Relaxed structures: Cmcm ScGe(111) on Cmcm ScSi(111)

1 cell of ScGe(111) on 1 of ScSi(111), with [1-10] along [1-10]; the film is strained by −1.3% and −1.9% in the plane and +0.8% along its normal. The learned potential PET-MAD placed the film on the substrate, for up to three pairs of terminations. DFT then relaxed up to 6 Å on each side of the interface, with the rest of the substrate held and the rest of the film rigid, and the same atoms of each slab alone.

The interface (10 Ge, 20 Sc and 10 Si atoms), relaxed in r2SCAN+rVV10:
40
Lattice="5.3292 0 0 1.4907 5.2041 0 0 0 38.4" pbc="T T F"
Si 4.406 0.492 6.909
Sc 5.721 2.993 7.215
Si 3.054 2.292 7.74
Sc 3.174 5.088 7.724
Si 4.437 3.148 9.58
Sc 4.279 0.393 9.71
Sc 1.693 2.419 10.278
Si 2.992 4.866 10.444
Si 2.975 0.505 12.146
Sc 4.258 2.953 12.299
Sc 1.705 4.973 12.875
Si 1.496 2.217 13.027
Si 2.972 3.071 14.743
Sc 2.765 0.316 14.894
Sc 5.54 2.332 15.474
Si 1.491 4.778 15.624
Si 1.475 0.433 17.342
Sc 2.766 2.882 17.483
Sc 5.53 4.897 18.067
Si 5.311 2.134 18.212
Ge 1.547 2.976 19.966
Sc 1.258 0.251 20.089
Sc 4.085 2.276 20.703
Ge 5.264 4.759 20.844
Ge 0.112 0.388 22.627
Sc 1.294 2.869 22.747
Sc 4.119 4.895 23.377
Ge 3.816 2.171 23.491
Ge 5.484 3.01 25.286
Sc 5.173 0.285 25.408
Sc 2.67 2.313 26.028
Ge 3.849 4.792 26.15
Ge 4.029 0.406 27.945
Sc 5.205 2.891 28.076
Sc 2.701 4.923 28.689
Ge 2.413 2.203 28.767
Sc 3.778 0.257 30.695
Ge 3.977 3.03 30.75
Sc 1.283 2.384 31.238
Ge 2.529 4.909 31.553

The slab of Cmcm ScSi(111) alone (10 Sc and 10 Si atoms), relaxed in r2SCAN+rVV10:
20
Lattice="5.3292 0 0 1.4907 5.2041 0 0 0 25.6" pbc="T T F"
Si 4.406 0.492 7.118
Sc 5.721 2.993 7.424
Si 3.054 2.292 7.949
Sc 3.174 5.088 7.934
Si 4.437 3.148 9.789
Sc 4.279 0.393 9.92
Sc 1.693 2.419 10.488
Si 2.992 4.866 10.653
Si 2.975 0.505 12.356
Sc 4.258 2.953 12.508
Sc 1.705 4.973 13.084
Si 1.496 2.217 13.237
Si 2.97 3.072 14.955
Sc 2.76 0.324 15.123
Sc 5.526 2.341 15.696
Si 1.511 4.795 15.814
Si 1.423 0.444 17.682
Sc 2.795 2.861 17.668
Sc 5.578 4.958 18.187
Si 5.412 2.241 18.491

The strained slab of Cmcm ScGe(111) alone (10 Ge and 10 Sc atoms), relaxed in r2SCAN+rVV10:
20
Lattice="5.3292 0 0 1.4907 5.2041 0 0 0 25.6" pbc="T T F"
Ge 1.416 2.817 6.944
Sc 1.18 0.13 7.278
Ge 5.306 4.702 7.702
Sc 4.021 2.262 7.835
Ge 5.406 0.315 9.745
Sc 1.279 2.803 9.802
Sc 4.107 4.835 10.425
Ge 3.789 2.118 10.57
Ge 5.459 2.954 12.368
Sc 5.147 0.229 12.49
Sc 2.645 2.257 13.11
Ge 3.823 4.736 13.232
Ge 4.004 0.35 15.027
Sc 5.18 2.835 15.158
Ge 2.388 2.146 15.849
Sc 2.676 4.866 15.771
Sc 3.753 0.201 17.777
Ge 3.951 2.974 17.832
Sc 1.257 2.327 18.32
Ge 2.504 4.852 18.635
